Relaxed surfaces of AlMn2Pt2 (I4/mmm)

Miller indices refer to the conventional cell with roughly a = 2.9 Å, c = 17.6 Å. A slab's termination, or an adsorbate's site, needn't be the most stable one. Unless it was free, the lattice is the bulk crystal's, which may come from another functional.

A (107) slab (12 Al, 24 Mn and 24 Pt atoms), relaxed in r2SCAN:
60
Lattice="2.8565 0 0 0 26.9182 0 0 0 25.3088" pbc="T T F"
Mn 1.428 3.383 7.229
Mn 0 16.842 7.229
Pt 0 5.53 7.756
Pt 1.428 18.989 7.756
Al 1.428 7.625 7.933
Al 0 21.084 7.933
Pt 0 9.669 8.348
Pt 1.428 23.128 8.348
Mn 1.428 11.861 8.424
Mn 0 25.32 8.424
Mn 1.428 0.683 9.027
Mn 0 14.142 9.027
Pt 0 2.934 9.475
Pt 1.428 16.393 9.475
Al 1.428 5.174 9.837
Al 0 18.633 9.837
Pt 0 7.309 10.232
Pt 1.428 20.768 10.232
Mn 1.428 9.605 10.543
Mn 0 23.064 10.543
Mn 0 11.903 10.884
Mn 1.428 25.362 10.884
Pt 0 0.734 11.416
Pt 1.428 14.193 11.416
Al 1.428 2.892 11.681
Al 0 16.352 11.681
Pt 0 5.025 12.036
Pt 1.428 18.484 12.036
Mn 1.428 7.36 12.5
Mn 0 20.819 12.5
Mn 0 9.677 12.809
Mn 1.428 23.136 12.809
Pt 1.428 12.012 13.273
Pt 0 25.471 13.273
Al 1.428 0.686 13.628
Al 0 14.145 13.628
Pt 0 2.844 13.893
Pt 1.428 16.303 13.893
Mn 1.428 5.134 14.425
Mn 0 18.593 14.425
Mn 0 7.433 14.765
Mn 1.428 20.892 14.765
Pt 1.428 9.728 15.077
Pt 0 23.187 15.077
Al 0 11.863 15.472
Al 1.428 25.323 15.472
Pt 0 0.644 15.834
Pt 1.428 14.103 15.834
Mn 1.428 2.895 16.281
Mn 0 16.354 16.281
Mn 0 5.177 16.885
Mn 1.428 18.636 16.885
Pt 1.428 7.369 16.961
Pt 0 20.828 16.961
Al 0 9.413 17.376
Al 1.428 22.872 17.376
Pt 1.428 11.508 17.553
Pt 0 24.967 17.553
Mn 1.428 0.195 18.079
Mn 0 13.654 18.079

A (103) slab (8 Al, 16 Mn and 16 Pt atoms), relaxed in r2SCAN with the first 16 atoms held:
40
Lattice="2.8565 0 0 0 19.9553 0 0 0 24.1268" pbc="T T F"
Mn 0 0.763 10.199
Mn 1.428 10.741 10.199
Pt 0 8.408 10.671
Pt 1.428 18.385 10.671
Al 1.428 6.298 11.249
Al 0 16.275 11.249
Pt 0 4.188 11.827
Pt 1.428 14.165 11.827
Mn 1.428 1.854 12.299
Mn 0 11.832 12.299
Mn 1.428 9.514 12.779
Mn 0 19.492 12.779
Pt 0 7.181 13.251
Pt 1.428 17.159 13.251
Al 1.428 5.071 13.829
Al 0 15.049 13.829
Mn 1.428 4.396 7.237
Mn 0 14.374 7.237
Mn 0 2.005 7.545
Mn 1.428 11.983 7.545
Pt 0 9.854 8.153
Pt 1.428 19.832 8.153
Al 1.428 7.766 8.541
Al 0 17.743 8.541
Pt 0 5.656 9.102
Pt 1.428 15.634 9.102
Mn 1.428 3.205 9.733
Mn 0 13.183 9.733
Pt 0 2.894 14.327
Pt 1.428 12.872 14.327
Mn 1.428 0.596 15.033
Mn 0 10.574 15.033
Mn 1.428 8.04 15.466
Mn 0 18.017 15.466
Pt 0 5.696 15.815
Pt 1.428 15.673 15.815
Al 1.428 3.67 16.475
Al 0 13.648 16.475
Pt 0 1.685 16.978
Pt 1.428 11.663 16.978

A (110) slab (12 Al, 24 Mn and 24 Pt atoms), relaxed in r2SCAN:
60
Lattice="4.0397 0 0 0 18.0216 0 0 0 24.3791" pbc="T T F"
Al 2.02 0 6.835
Al 0 9.011 6.835
Mn 2.02 3.237 6.964
Mn 0 5.774 6.964
Mn 0 12.248 6.964
Mn 2.02 14.785 6.964
Pt 0 1.492 7.201
Pt 2.02 7.519 7.201
Pt 2.02 10.502 7.201
Pt 0 16.53 7.201
Mn 0 3.526 9.001
Mn 2.02 5.485 9.001
Mn 2.02 12.537 9.001
Mn 0 14.495 9.001
Al 0 0 9.192
Pt 2.02 1.659 9.211
Pt 0 7.352 9.211
Al 2.02 9.011 9.192
Pt 0 10.67 9.211
Pt 2.02 16.362 9.211
Mn 2.02 3.569 11.131
Mn 0 5.441 11.131
Mn 0 12.58 11.131
Mn 2.02 14.452 11.131
Al 2.02 0 11.199
Pt 0 1.703 11.195
Pt 2.02 7.307 11.195
Al 0 9.011 11.199
Pt 2.02 10.714 11.195
Pt 0 16.318 11.195
Al 0 0 13.18
Pt 2.02 1.703 13.184
Mn 0 3.569 13.248
Mn 2.02 5.441 13.248
Pt 0 7.307 13.184
Al 2.02 9.011 13.18
Pt 0 10.714 13.184
Mn 2.02 12.58 13.248
Mn 0 14.452 13.248
Pt 2.02 16.318 13.184
Al 2.02 0 15.187
Pt 0 1.659 15.168
Pt 2.02 7.352 15.168
Al 0 9.011 15.187
Pt 2.02 10.67 15.168
Pt 0 16.362 15.168
Mn 2.02 3.526 15.378
Mn 0 5.485 15.378
Mn 0 12.537 15.378
Mn 2.02 14.495 15.378
Pt 2.02 1.492 17.178
Pt 0 7.519 17.178
Pt 0 10.502 17.178
Pt 2.02 16.53 17.178
Mn 0 3.237 17.415
Mn 2.02 5.774 17.415
Mn 2.02 12.248 17.415
Mn 0 14.785 17.415
Al 0 0 17.545
Al 2.02 9.011 17.545
